Relaxed point defects in Co2Ge3S3 (R-3)

Each is one defect in a periodic cell, named by the atoms that it adds and removes. Nearby atoms may have rearranged, and its site needn't be the most stable one. Unless it was free, the lattice is the bulk crystal's, which may come from another functional.

Ge in place of one Co atom (Co15Ge25S24, charge +4, atomic moments summing to 0.9 μB), loosely relaxed in r2SCAN:
64
Lattice="-5.6518 -9.7892 0 -11.3036 0 0 0 -6.5261 -9.2514" pbc="T T T"
S -3.737 -9.958 -9.243
S -6.474 -8.049 -9.244
S -7.614 -14.189 -8.336
S -12.18 -9.294 -8.329
S -8.476 -5.887 -8.329
Co -11.302 -13.053 -8.174
Co -5.663 -13.021 -8.177
Co -2.841 -8.191 -8.175
Co -8.448 -8.139 -8.17
Ge -3.733 -11.805 -7.794
Ge -8.345 -10.434 -7.8
Ge -4.868 -7.141 -7.795
Ge -15.689 -14.514 -7.083
Ge -10.372 -8.555 -7.105
Ge -2.179 -6.334 -7.109
Ge -6.651 -4.858 -6.851
Ge -9.417 -13.125 -6.844
Ge -12.195 -11.399 -6.84
Ge -6.474 -12.39 -6.102
Ge -2.976 -9.199 -6.084
Ge -7.494 -7.768 -6.092
Co -14.155 -11.44 -5.675
Co -8.483 -11.384 -5.687
Ge -11.303 -6.478 -5.724
Co -5.618 -6.538 -5.686
S -14.051 -13.67 -5.53
S -10.466 -10.347 -5.526
S -3.73 -5.336 -5.523
S -4.84 -11.55 -4.62
S -7.584 -9.609 -4.618
S -4.532 -8.206 -4.606
S -12.483 -8.191 -4.527
S -9.268 -6.724 -4.532
S -12.156 -4.693 -4.522
S -13.262 -10.969 -3.681
S -6.482 -6.012 -3.686
S -2.872 -2.621 -3.699
Co -2.813 -4.875 -3.556
Co -11.327 -9.793 -3.543
Co -5.654 -9.788 -3.527
Co -8.471 -4.919 -3.55
Ge -9.389 -8.63 -3.127
Ge -14.081 -7.125 -3.123
Ge -10.428 -3.814 -3.105
Ge -4.801 -4.953 -2.395
Ge -7.545 -3.151 -2.386
Ge -4.616 -1.696 -2.396
Ge -15.068 -9.896 -2.206
Ge -6.501 -8.1 -2.207
Ge -1.043 -1.575 -2.209
Ge -12.152 -9.194 -1.453
Ge -8.561 -5.92 -1.445
Ge -13.2 -4.452 -1.449
Co -5.653 -3.268 -1.079
Co -8.489 -8.189 -1.04
Co -14.152 -8.131 -1.045
Co -11.278 -3.247 -1.038
S -8.457 -10.439 -0.926
S -4.814 -7.031 -0.926
S -9.341 -2.088 -0.915
S -10.504 -8.298 -0.009
S -13.241 -6.328 -0.009
S -10.167 -4.944 0
S -6.756 -4.84 -0.002

Ge in place of one S atom (Co16Ge25S23, charge +2), loosely relaxed in r2SCAN:
64
Lattice="-5.6518 -9.7892 0 -11.3036 0 0 0 -6.5261 -9.2514" pbc="T T T"
S -10.148 -11.472 -9.231
S -3.737 -9.992 -9.227
S -6.469 -8.015 -9.242
S -14.188 -15.626 -8.366
S -7.59 -14.214 -8.323
S -12.15 -9.292 -8.318
Co -5.683 -13.004 -8.158
Co -2.813 -8.188 -8.183
Co -8.475 -8.121 -8.205
Co -11.227 -13.062 -8.124
Ge -8.391 -10.378 -7.788
Ge -4.813 -7.125 -7.781
Ge -4.009 -11.657 -7.593
Ge -15.908 -14.706 -7.023
Ge -10.451 -8.234 -7.024
Ge -1.899 -6.414 -7.031
Ge -12.194 -11.375 -6.891
Ge -12.31 -14.6 -6.826
Ge -9.36 -13.168 -6.821
Ge -6.52 -12.467 -6.053
Ge -2.898 -9.155 -6.068
Ge -7.556 -7.706 -6.1
Co -14.167 -11.423 -5.684
Co -8.485 -11.369 -5.685
Co -11.305 -6.522 -5.718
Co -5.633 -6.529 -5.703
S -10.471 -10.3 -5.56
S -3.695 -5.37 -5.57
S -14.088 -13.685 -5.548
S -4.849 -11.566 -4.596
S -7.583 -9.586 -4.623
S -4.547 -8.214 -4.644
S -12.437 -8.095 -4.616
S -9.377 -6.718 -4.624
S -12.124 -4.761 -4.618
S -8.534 -12.399 -3.722
S -13.234 -10.977 -3.725
S -6.492 -6.009 -3.715
Co -11.328 -9.782 -3.563
Co -8.464 -4.928 -3.568
Co -2.838 -4.849 -3.602
Co -5.65 -9.786 -3.521
Ge -9.393 -8.589 -3.168
Ge -14.093 -7.122 -3.2
Ge -10.459 -3.882 -3.158
Ge -10.266 -11.457 -2.405
Ge -4.807 -4.931 -2.433
Ge -7.537 -3.175 -2.417
Ge -14.985 -9.991 -2.289
Ge -6.49 -8.059 -2.22
Ge -1.068 -1.595 -2.219
Ge -1.935 -4.402 -1.563
Ge -12.151 -9.246 -1.468
Ge -8.556 -5.917 -1.461
Co -14.206 -8.169 -1.114
Co -8.478 -8.174 -1.059
Co -11.28 -3.302 -1.053
Co -5.651 -3.255 -1.094
S -9.342 -2.137 -0.954
S -8.446 -10.433 -0.916
S -4.787 -6.964 -0.916
Ge -12.911 -6.552 -0.241
S -10.469 -8.306 -0.005
S -6.796 -4.825 -0.006

Ge in place of one S atom (Co16Ge25S23, charge -2), loosely relaxed in r2SCAN:
64
Lattice="-5.6518 -9.7892 0 -11.3036 0 0 0 -6.5261 -9.2514" pbc="T T T"
S -6.763 -11.375 -9.227
S -6.457 -8.034 -9.222
Ge -7.582 -14.184 -8.375
S -12.144 -9.272 -8.329
S -8.533 -5.89 -8.329
Co -11.317 -13.045 -8.161
Co -5.601 -12.99 -8.187
Co -2.819 -8.214 -8.162
Co -8.471 -8.147 -8.181
Ge -3.721 -11.83 -7.773
Ge -8.387 -10.399 -7.775
Ge -4.795 -7.129 -7.767
Ge -15.986 -14.734 -7.066
Ge -10.457 -8.216 -7.03
Ge -1.898 -6.419 -7.046
Ge -9.346 -13.174 -6.902
Ge -12.155 -11.38 -6.835
Ge -6.675 -4.828 -6.831
Ge -6.52 -12.455 -6.154
Ge -2.909 -9.188 -6.084
Ge -7.55 -7.721 -6.096
Co -14.12 -11.434 -5.675
Co -8.502 -11.381 -5.686
Co -11.31 -6.55 -5.705
Co -5.641 -6.53 -5.691
S -14.075 -13.685 -5.534
S -10.467 -10.31 -5.543
S -3.725 -5.351 -5.522
S -7.58 -9.594 -4.654
S -4.844 -11.563 -4.644
S -4.528 -8.21 -4.624
S -12.425 -8.113 -4.602
S -9.367 -6.706 -4.63
S -12.115 -4.772 -4.624
S -13.254 -10.972 -3.686
S -6.49 -6.008 -3.691
S -2.867 -2.627 -3.711
Co -11.329 -9.793 -3.555
Co -2.811 -4.881 -3.552
Co -5.651 -9.791 -3.523
Co -8.466 -4.92 -3.539
Ge -9.422 -8.58 -3.196
Ge -14.039 -7.132 -3.158
Ge -10.467 -3.859 -3.171
Ge -10.258 -11.462 -2.389
Ge -4.791 -4.959 -2.395
Ge -7.542 -3.168 -2.39
Ge -15.059 -9.9 -2.218
Ge -6.53 -8.117 -2.191
Ge -1.051 -1.59 -2.227
Ge -12.132 -9.196 -1.459
Ge -8.583 -5.961 -1.455
Ge -13.196 -4.468 -1.473
Co -8.542 -8.204 -1.144
Co -14.136 -8.139 -1.077
Co -11.289 -3.269 -1.081
Co -5.648 -3.266 -1.089
S -8.453 -10.422 -0.921
S -4.808 -7.033 -0.922
S -9.358 -2.097 -0.918
S -10.473 -8.294 -0.015
S -13.219 -6.34 -0.034
S -10.183 -4.951 -0.009
S -3.694 -3.451 -0.012

Ge in place of one S atom (Co16Ge25S23, charge +1, atomic moments summing to 0.9 μB), loosely relaxed in r2SCAN:
64
Lattice="-5.6518 -9.7892 0 -11.3036 0 0 0 -6.5261 -9.2514" pbc="T T T"
S -10.157 -11.477 -9.237
S -3.748 -9.979 -9.209
S -6.466 -8.02 -9.236
S -14.187 -15.649 -8.36
S -7.586 -14.221 -8.33
S -12.143 -9.279 -8.328
Co -5.677 -13.015 -8.164
Co -2.811 -8.184 -8.178
Co -8.466 -8.127 -8.197
Co -11.232 -13.067 -8.129
Ge -8.39 -10.381 -7.792
Ge -4.809 -7.126 -7.78
Ge -4.01 -11.657 -7.6
Ge -15.908 -14.714 -7.023
Ge -10.445 -8.226 -7.029
Ge -1.892 -6.417 -7.03
Ge -12.194 -11.379 -6.899
Ge -12.324 -14.609 -6.845
Ge -9.366 -13.173 -6.827
Ge -6.518 -12.47 -6.062
Ge -2.897 -9.151 -6.067
Ge -7.553 -7.713 -6.1
Co -14.168 -11.421 -5.692
Co -8.487 -11.378 -5.698
Co -11.303 -6.523 -5.719
Co -5.635 -6.527 -5.705
S -10.475 -10.307 -5.563
S -3.693 -5.369 -5.561
S -14.092 -13.683 -5.55
S -4.854 -11.559 -4.606
S -7.586 -9.589 -4.637
S -4.544 -8.211 -4.642
S -12.43 -8.096 -4.612
S -9.374 -6.712 -4.618
S -12.119 -4.762 -4.613
S -8.531 -12.398 -3.724
S -13.243 -10.97 -3.725
S -6.49 -6.005 -3.711
Co -11.326 -9.785 -3.561
Co -8.467 -4.921 -3.56
Co -2.827 -4.847 -3.589
Co -5.655 -9.789 -3.531
Ge -9.398 -8.589 -3.168
Ge -14.075 -7.119 -3.18
Ge -10.462 -3.874 -3.152
Ge -10.268 -11.463 -2.407
Ge -4.798 -4.933 -2.425
Ge -7.543 -3.163 -2.414
Ge -15.022 -9.958 -2.267
Ge -6.495 -8.076 -2.22
Ge -1.06 -1.591 -2.227
Ge -12.15 -9.23 -1.467
Ge -8.566 -5.923 -1.466
Ge -13.223 -4.419 -1.532
Co -14.182 -8.17 -1.108
Co -8.482 -8.176 -1.065
Co -11.285 -3.275 -1.067
Co -5.653 -3.258 -1.093
S -8.443 -10.431 -0.919
S -4.779 -6.994 -0.919
S -9.342 -2.124 -0.942
Ge -12.931 -6.523 -0.251
S -10.469 -8.309 -0.003
S -6.795 -4.836 -0.012

Ge in place of one S atom (Co16Ge25S23, charge -1, atomic moments summing to 0.8 μB), loosely relaxed in r2SCAN:
64
Lattice="-5.6518 -9.7892 0 -11.3036 0 0 0 -6.5261 -9.2514" pbc="T T T"
S -6.764 -11.371 -9.234
S -6.459 -8.032 -9.227
Ge -7.498 -14.25 -8.434
S -12.147 -9.271 -8.328
S -8.531 -5.89 -8.332
Co -11.302 -13.056 -8.159
Co -5.612 -12.99 -8.189
Co -2.824 -8.212 -8.158
Co -8.468 -8.144 -8.181
Ge -3.717 -11.83 -7.781
Ge -8.387 -10.397 -7.786
Ge -4.804 -7.137 -7.768
Ge -15.966 -14.723 -7.053
Ge -10.454 -8.212 -7.032
Ge -1.921 -6.432 -7.017
Ge -9.447 -13.156 -6.798
Ge -12.161 -11.361 -6.847
Ge -6.701 -4.85 -6.847
Ge -6.511 -12.467 -6.146
Ge -2.914 -9.187 -6.079
Ge -7.554 -7.725 -6.094
Co -14.125 -11.435 -5.681
Co -8.495 -11.397 -5.694
Co -11.311 -6.542 -5.708
Co -5.644 -6.531 -5.693
S -14.079 -13.684 -5.536
S -10.465 -10.306 -5.546
S -3.734 -5.346 -5.51
S -7.58 -9.605 -4.655
S -4.843 -11.557 -4.645
S -4.528 -8.209 -4.626
S -12.423 -8.113 -4.606
S -9.37 -6.707 -4.631
S -12.113 -4.767 -4.621
S -13.252 -10.967 -3.692
S -6.492 -6.005 -3.693
S -2.86 -2.625 -3.703
Co -11.325 -9.793 -3.557
Co -2.809 -4.88 -3.551
Co -5.653 -9.791 -3.529
Co -8.466 -4.919 -3.545
Ge -9.414 -8.585 -3.2
Ge -14.031 -7.133 -3.155
Ge -10.464 -3.854 -3.169
Ge -10.258 -11.462 -2.391
Ge -4.79 -4.955 -2.395
Ge -7.542 -3.161 -2.397
Ge -15.058 -9.9 -2.22
Ge -6.527 -8.104 -2.209
Ge -1.046 -1.587 -2.224
Ge -12.132 -9.199 -1.462
Ge -8.578 -5.948 -1.459
Ge -13.192 -4.467 -1.469
Co -8.537 -8.195 -1.134
Co -14.134 -8.137 -1.074
Co -11.286 -3.268 -1.078
Co -5.648 -3.264 -1.09
S -8.451 -10.422 -0.923
S -4.804 -7.028 -0.928
S -9.358 -2.095 -0.918
S -10.47 -8.301 -0.018
S -13.217 -6.341 -0.023
S -10.178 -4.946 -0.008
S -3.698 -3.448 -0.014

S in place of one Co atom (Co15Ge24S25, charge +1), loosely relaxed in r2SCAN:
64
Lattice="-5.6518 -9.7892 0 -11.3036 0 0 0 -6.5261 -9.2514" pbc="T T T"
S -3.764 -9.983 -9.247
S -14.167 -15.67 -8.358
S -7.812 -14.285 -8.308
S -12.163 -9.269 -8.331
Co -11.335 -13.05 -8.188
Co -2.845 -8.202 -8.19
Co -8.489 -8.127 -8.203
Ge -8.411 -10.4 -7.857
S -5.351 -13.044 -7.767
Ge -14.77 -11.733 -7.803
Ge -4.834 -7.13 -7.81
Ge -10.467 -8.226 -7.051
Ge -1.954 -6.412 -7.047
Ge -9.423 -13.191 -6.891
Ge -6.641 -4.86 -6.868
Ge -12.1 -11.357 -6.831
Ge -10.035 -5.087 -6.837
Ge -2.905 -9.161 -6.073
Ge -7.543 -7.755 -6.121
Ge -6.524 -12.475 -5.844
Co -14.099 -11.431 -5.678
Co -8.502 -11.396 -5.74
Co -11.331 -6.54 -5.716
Co -5.641 -6.547 -5.716
S -10.445 -10.301 -5.557
S -3.722 -5.357 -5.539
S -8.361 -3.899 -5.523
S -7.591 -9.607 -4.661
S -4.809 -11.541 -4.615
S -4.533 -8.215 -4.638
S -12.441 -8.12 -4.642
S -9.384 -6.733 -4.602
S -12.125 -4.778 -4.6
S -8.537 -12.406 -3.718
S -13.254 -10.944 -3.704
S -6.531 -6.005 -3.731
Co -11.327 -9.787 -3.582
Co -8.497 -4.928 -3.573
Co -2.824 -4.854 -3.586
Co -5.668 -9.79 -3.548
Ge -9.421 -8.614 -3.17
Ge -14.078 -7.115 -3.181
Ge -10.457 -3.877 -3.122
Ge -4.822 -4.948 -2.466
Ge -10.286 -11.46 -2.414
Ge -7.582 -3.164 -2.403
Ge -15.068 -9.891 -2.24
Ge -6.525 -8.08 -2.244
Ge -1.056 -1.565 -2.218
Ge -12.165 -9.196 -1.501
Ge -8.612 -5.931 -1.493
Ge -13.211 -4.442 -1.509
S -4.759 -7.009 -1.214
Co -8.543 -8.193 -1.092
Co -14.138 -8.125 -1.112
Co -11.307 -3.259 -1.072
Co -5.684 -3.247 -1.135
S -8.47 -10.437 -0.933
S -9.373 -2.082 -0.938
S -6.951 -4.758 -0.161
S -10.543 -8.297 -0.062
S -13.243 -6.339 -0.049
S -10.215 -4.952 -0.021
S -6.485 -1.492 -0.014

S in place of one Co atom (Co15Ge24S25, charge +3), loosely relaxed in r2SCAN:
64
Lattice="-5.6518 -9.7892 0 -11.3036 0 0 0 -6.5261 -9.2514" pbc="T T T"
S -7.812 -14.293 -8.327
S -12.165 -9.278 -8.327
S -8.491 -5.899 -8.349
Co -11.336 -13.046 -8.19
Co -2.842 -8.201 -8.199
Co -8.482 -8.124 -8.203
Ge -8.413 -10.397 -7.853
S -5.347 -13.066 -7.785
Ge -14.788 -11.713 -7.792
Ge -4.835 -7.124 -7.819
Ge -10.466 -8.238 -7.043
Ge -1.951 -6.414 -7.043
Ge -9.414 -13.19 -6.888
Ge -6.637 -4.856 -6.862
Ge -12.108 -11.346 -6.83
Ge -10.019 -5.086 -6.828
Ge -2.906 -9.158 -6.071
Ge -7.54 -7.753 -6.113
Ge -6.525 -12.466 -5.855
Co -14.112 -11.437 -5.669
Co -8.503 -11.394 -5.735
Co -11.331 -6.535 -5.706
Co -5.632 -6.539 -5.707
S -10.439 -10.3 -5.556
S -3.702 -5.359 -5.549
S -8.369 -3.905 -5.521
S -7.588 -9.607 -4.66
S -12.44 -8.127 -4.656
S -4.811 -11.548 -4.612
S -4.529 -8.209 -4.635
S -9.381 -6.74 -4.602
S -12.12 -4.767 -4.616
S -8.531 -12.404 -3.717
S -13.263 -10.941 -3.703
S -6.54 -6.004 -3.726
Co -11.338 -9.784 -3.591
Co -5.667 -9.8 -3.557
Co -8.494 -4.934 -3.572
Co -2.807 -4.859 -3.589
Ge -9.418 -8.621 -3.179
Ge -14.078 -7.121 -3.207
Ge -10.462 -3.87 -3.128
Ge -4.825 -4.928 -2.478
Ge -10.282 -11.452 -2.419
Ge -7.593 -3.159 -2.4
Ge -6.527 -8.064 -2.284
Ge -15.065 -9.919 -2.235
Ge -1.068 -1.576 -2.223
Ge -12.165 -9.212 -1.499
Ge -8.611 -5.912 -1.469
Ge -13.219 -4.442 -1.496
S -4.739 -7.029 -1.254
Co -8.538 -8.193 -1.081
Co -14.177 -8.127 -1.056
Co -11.304 -3.26 -1.064
Co -5.679 -3.243 -1.136
S -8.481 -10.446 -0.936
S -9.368 -2.096 -0.936
S -6.947 -4.748 -0.158
S -10.545 -8.29 -0.062
S -13.264 -6.323 -0.012
S -10.215 -4.941 -0.009
S -3.766 -3.449 -0.001
S -6.487 -1.49 -0.023

S in place of one Co atom (Co15Ge24S25, charge -1), loosely relaxed in r2SCAN:
64
Lattice="-5.6518 -9.7892 0 -11.3036 0 0 0 -6.5261 -9.2514" pbc="T T T"
S -6.759 -11.37 -9.239
S -3.722 -9.986 -9.242
S -6.441 -8.028 -9.242
S -8.411 -5.918 -8.365
S -7.622 -14.182 -8.31
S -12.212 -9.324 -8.337
Co -11.308 -13.038 -8.164
Co -5.663 -13.007 -8.164
Co -8.388 -8.187 -8.194
Co -2.878 -8.198 -8.178
Ge -3.758 -11.789 -7.772
Ge -8.299 -10.43 -7.766
Ge -4.864 -7.145 -7.761
Ge -15.668 -14.547 -7.162
Ge -10.359 -8.526 -7.199
Ge -2.204 -6.353 -7.04
Ge -9.452 -13.114 -6.826
Ge -12.195 -11.39 -6.845
Ge -6.641 -4.841 -6.836
S -11.264 -6.552 -6.701
Ge -6.496 -12.493 -6.028
Ge -2.906 -9.181 -6.031
Ge -7.563 -7.727 -6.028
Co -14.143 -11.442 -5.67
Co -8.486 -11.396 -5.678
Co -5.654 -6.527 -5.671
S -10.481 -10.345 -5.52
S -3.846 -5.219 -5.454
S -8.388 -3.89 -5.501
S -4.832 -11.539 -4.625
S -7.576 -9.624 -4.618
S -12.535 -8.19 -4.568
S -4.549 -8.184 -4.617
S -9.234 -6.745 -4.543
S -0.853 -4.667 -4.55
S -13.252 -10.984 -3.685
S -6.482 -6.01 -3.655
S -2.875 -2.598 -3.663
Co -11.337 -9.801 -3.536
Co -5.654 -9.787 -3.506
Co -8.441 -4.922 -3.518
Co -2.831 -4.846 -3.519
Ge -14.039 -7.132 -3.173
Ge -10.484 -3.866 -3.163
Ge -9.409 -8.573 -3.149
Ge -10.263 -11.456 -2.383
Ge -4.799 -4.954 -2.381
Ge -7.538 -3.16 -2.388
Ge -15.049 -9.886 -2.217
Ge -6.522 -8.103 -2.19
Ge -1.041 -1.589 -2.202
Ge -12.133 -9.176 -1.479
Ge -8.577 -5.932 -1.457
Ge -13.192 -4.459 -1.464
Co -14.122 -8.123 -1.079
Co -11.276 -3.27 -1.066
Co -5.648 -3.261 -1.076
Co -8.507 -8.178 -1.047
S -4.811 -7.043 -0.913
S -9.332 -2.098 -0.922
S -2.797 -0.644 -0.902
S -10.506 -8.281 -0.017
S -13.232 -6.325 -0.019
S -10.168 -4.944 -0.002

S in place of one Co atom (Co15Ge24S25, charge -3), loosely relaxed in r2SCAN:
64
Lattice="-5.6518 -9.7892 0 -11.3036 0 0 0 -6.5261 -9.2514" pbc="T T T"
S -10.179 -11.485 -9.246
S -6.807 -11.354 -9.242
S -3.72 -10.016 -9.231
S -6.438 -8.02 -9.223
S -7.715 -14.15 -8.258
S -12.151 -9.396 -8.273
S -8.397 -5.831 -8.263
Co -5.685 -12.981 -8.155
Co -8.413 -8.168 -8.153
Co -2.881 -8.219 -8.159
Co -11.309 -13.046 -8.15
S -11.322 -6.517 -8.035
Ge -3.755 -11.871 -7.739
Ge -8.391 -10.394 -7.746
Ge -4.813 -7.114 -7.747
Ge -15.862 -14.636 -6.9
Ge -10.411 -8.318 -6.946
Ge -2.021 -6.428 -6.909
Ge -9.442 -13.135 -6.817
Ge -12.176 -11.383 -6.825
Ge -6.654 -4.836 -6.813
Ge -6.499 -12.449 -6.064
Ge -2.935 -9.204 -6.069
Ge -7.538 -7.724 -6.061
Co -14.136 -11.435 -5.65
Co -8.487 -11.403 -5.656
Co -5.637 -6.536 -5.658
S -10.51 -10.492 -5.432
S -3.856 -5.208 -5.419
S -8.175 -3.83 -5.394
S -12.479 -8.129 -4.737
S -9.297 -6.728 -4.678
S -12.119 -4.713 -4.675
S -4.829 -11.558 -4.613
S -7.586 -9.613 -4.607
S -4.534 -8.204 -4.604
S -13.28 -10.918 -3.643
S -6.492 -6.046 -3.636
S -2.833 -2.615 -3.646
Co -11.326 -9.81 -3.516
Co -5.653 -9.79 -3.481
Co -8.438 -4.918 -3.503
Co -2.82 -4.856 -3.516
Ge -9.422 -8.547 -3.179
Ge -13.987 -7.139 -3.195
Ge -10.49 -3.891 -3.185
Ge -4.791 -4.965 -2.356
Ge -7.559 -3.139 -2.352
Ge -4.602 -1.674 -2.363
Ge -15.053 -9.883 -2.174
Ge -6.52 -8.105 -2.162
Ge -1.038 -1.599 -2.175
Ge -12.13 -9.186 -1.457
Ge -13.197 -4.476 -1.452
Ge -8.58 -5.914 -1.443
Co -14.107 -8.114 -1.061
Co -11.284 -3.299 -1.057
Co -5.648 -3.26 -1.076
Co -8.522 -8.162 -1.044
S -4.812 -7.046 -0.879
S -9.35 -2.096 -0.878
S -2.795 -0.642 -0.879
S -10.509 -8.283 -0.003
S -13.227 -6.332 -0.004

S in place of one Co atom (Co15Ge24S25, charge -5), relaxed in r2SCAN:
64
Lattice="-5.6518 -9.7892 0 -11.3036 0 0 0 -6.5261 -9.2514" pbc="T T T"
S -10.52 -14.807 -9.225
S -13.221 -12.847 -9.217
S -10.177 -11.496 -9.208
S -6.822 -11.33 -9.214
S -3.728 -10.035 -9.209
S -6.404 -8.013 -9.196
S -11.302 -6.527 -9.137
S -7.713 -14.135 -8.275
S -12.163 -9.404 -8.273
S -8.384 -5.841 -8.268
Co -2.849 -8.229 -8.15
Co -11.307 -13.052 -8.099
Co -5.7 -12.997 -8.145
Co -8.411 -8.148 -8.144
Ge -3.774 -11.901 -7.692
Ge -8.419 -10.36 -7.694
Ge -4.762 -7.111 -7.697
Ge -1.647 -6.5 -7.151
Ge -10.511 -7.985 -7.146
Ge -10.455 -5.108 -7.131
Ge -9.417 -13.179 -6.777
Ge -12.148 -11.363 -6.772
Ge -6.697 -4.843 -6.783
Ge -6.491 -12.482 -6.027
Ge -2.905 -9.175 -6.028
Ge -7.562 -7.721 -6.027
Co -14.139 -11.424 -5.634
Co -8.477 -11.418 -5.64
Co -5.648 -6.532 -5.639
S -10.485 -10.387 -5.469
S -3.756 -5.3 -5.462
S -8.341 -3.875 -5.458
S -4.829 -11.544 -4.583
S -7.585 -9.624 -4.586
S -12.482 -8.151 -4.578
S -4.542 -8.201 -4.577
S -9.286 -6.726 -4.565
S -12.118 -4.711 -4.566
S -13.261 -10.959 -3.628
S -6.478 -6.002 -3.628
S -2.875 -2.622 -3.637
Co -11.328 -9.798 -3.487
Co -5.656 -9.783 -3.469
Co -8.454 -4.914 -3.484
Co -2.814 -4.865 -3.49
Ge -9.427 -8.55 -3.141
Ge -14.004 -7.144 -3.146
Ge -10.491 -3.876 -3.146
Ge -4.794 -4.953 -2.358
Ge -7.546 -3.142 -2.356
Ge -4.609 -1.686 -2.366
Ge -6.492 -8.152 -2.059
Ge -15.144 -9.874 -2.033
Ge -0.971 -1.512 -2.022
Ge -12.149 -9.204 -1.428
Ge -8.569 -5.909 -1.421
Ge -13.205 -4.456 -1.429
Co -5.648 -3.262 -1.064
Co -8.548 -8.157 -1.035
Co -14.106 -8.094 -1.031
Co -11.267 -3.318 -1.032
S -4.805 -6.966 -0.88
S -9.287 -2.147 -0.873
S -2.865 -0.666 -0.88

S in place of one Co atom (Co15Ge24S25, charge +2, atomic moments summing to 0.9 μB), loosely relaxed in r2SCAN:
64
Lattice="-5.6518 -9.7892 0 -11.3036 0 0 0 -6.5261 -9.2514" pbc="T T T"
S -3.77 -9.976 -9.25
S -7.815 -14.29 -8.318
S -12.163 -9.273 -8.329
S -8.495 -5.901 -8.342
Co -11.336 -13.048 -8.184
Co -2.843 -8.202 -8.193
Co -8.483 -8.131 -8.196
Ge -8.412 -10.402 -7.856
S -5.343 -13.055 -7.785
Ge -14.776 -11.719 -7.799
Ge -4.833 -7.129 -7.813
Ge -10.465 -8.233 -7.046
Ge -1.952 -6.415 -7.046
Ge -9.422 -13.19 -6.888
Ge -6.633 -4.856 -6.858
Ge -12.105 -11.352 -6.829
Ge -10.025 -5.084 -6.83
Ge -2.906 -9.16 -6.074
Ge -7.536 -7.758 -6.115
Ge -6.524 -12.472 -5.853
Co -14.109 -11.431 -5.676
Co -8.5 -11.398 -5.74
Co -11.329 -6.537 -5.715
Co -5.635 -6.544 -5.711
S -10.439 -10.303 -5.556
S -3.713 -5.359 -5.541
S -8.366 -3.899 -5.521
S -7.59 -9.611 -4.659
S -4.812 -11.544 -4.615
S -4.53 -8.215 -4.636
S -12.436 -8.122 -4.649
S -9.383 -6.734 -4.602
S -12.123 -4.773 -4.609
S -8.532 -12.409 -3.719
S -13.257 -10.94 -3.706
S -6.533 -6.002 -3.729
Co -11.331 -9.784 -3.587
Co -8.497 -4.93 -3.572
Co -2.815 -4.86 -3.581
Co -5.667 -9.794 -3.55
Ge -9.42 -8.615 -3.174
Ge -14.072 -7.12 -3.197
Ge -10.46 -3.876 -3.123
Ge -4.827 -4.919 -2.477
Ge -10.282 -11.453 -2.418
Ge -7.59 -3.16 -2.403
Ge -6.533 -8.072 -2.269
Ge -15.068 -9.915 -2.238
Ge -1.061 -1.572 -2.219
Ge -12.166 -9.2 -1.508
Ge -8.616 -5.923 -1.484
Ge -13.214 -4.439 -1.5
S -4.744 -7.024 -1.244
Co -8.542 -8.194 -1.088
Co -14.174 -8.128 -1.071
Co -11.306 -3.26 -1.07
Co -5.686 -3.237 -1.14
S -8.474 -10.442 -0.934
S -9.372 -2.091 -0.931
S -6.948 -4.752 -0.163
S -10.548 -8.289 -0.066
S -13.254 -6.327 -0.027
S -10.218 -4.948 -0.015
S -6.49 -1.487 -0.02

S in place of one Co atom (Co15Ge24S25, charge -2, atomic moments summing to 0.8 μB), loosely relaxed in r2SCAN:
64
Lattice="-5.6518 -9.7892 0 -11.3036 0 0 0 -6.5261 -9.2514" pbc="T T T"
S -10.177 -11.488 -9.243
S -6.8 -11.356 -9.244
S -3.72 -9.999 -9.225
S -6.444 -8.024 -9.219
S -7.722 -14.138 -8.263
S -12.17 -9.403 -8.281
S -8.408 -5.84 -8.254
Co -5.683 -12.976 -8.157
Co -2.875 -8.216 -8.151
Co -11.312 -13.05 -8.148
Co -8.409 -8.169 -8.146
S -11.335 -6.504 -7.981
Ge -8.371 -10.403 -7.754
Ge -3.755 -11.858 -7.744
Ge -4.821 -7.121 -7.744
Ge -10.417 -8.37 -7.02
Ge -15.856 -14.603 -6.91
Ge -2.047 -6.393 -6.924
Ge -9.448 -13.126 -6.814
Ge -12.182 -11.391 -6.827
Ge -6.659 -4.843 -6.817
Ge -6.499 -12.436 -6.068
Ge -2.931 -9.201 -6.054
Ge -7.535 -7.725 -6.044
Co -14.138 -11.441 -5.651
Co -8.494 -11.392 -5.658
Co -5.627 -6.53 -5.653
S -10.498 -10.442 -5.446
S -3.844 -5.214 -5.413
S -8.214 -3.842 -5.411
S -12.47 -8.146 -4.711
S -9.284 -6.738 -4.653
S -0.808 -4.72 -4.724
S -4.831 -11.557 -4.611
S -7.578 -9.615 -4.602
S -4.531 -8.204 -4.598
S -2.832 -2.614 -3.654
S -13.274 -10.932 -3.644
S -6.486 -6.036 -3.634
Co -11.326 -9.809 -3.519
Co -5.649 -9.791 -3.481
Co -8.443 -4.921 -3.506
Co -2.815 -4.857 -3.522
Ge -9.411 -8.557 -3.171
Ge -13.991 -7.137 -3.183
Ge -10.491 -3.891 -3.189
Ge -4.787 -4.964 -2.358
Ge -7.555 -3.144 -2.356
Ge -4.598 -1.679 -2.364
Ge -15.05 -9.887 -2.173
Ge -6.517 -8.106 -2.16
Ge -1.035 -1.595 -2.174
Ge -12.134 -9.188 -1.454
Ge -13.193 -4.481 -1.457
Ge -8.579 -5.918 -1.443
Co -14.111 -8.12 -1.051
Co -11.285 -3.301 -1.056
Co -5.648 -3.262 -1.071
Co -8.521 -8.165 -1.041
S -4.811 -7.044 -0.881
S -9.35 -2.098 -0.879
S -2.795 -0.641 -0.877
S -10.51 -8.289 0
S -13.231 -6.331 -0.001
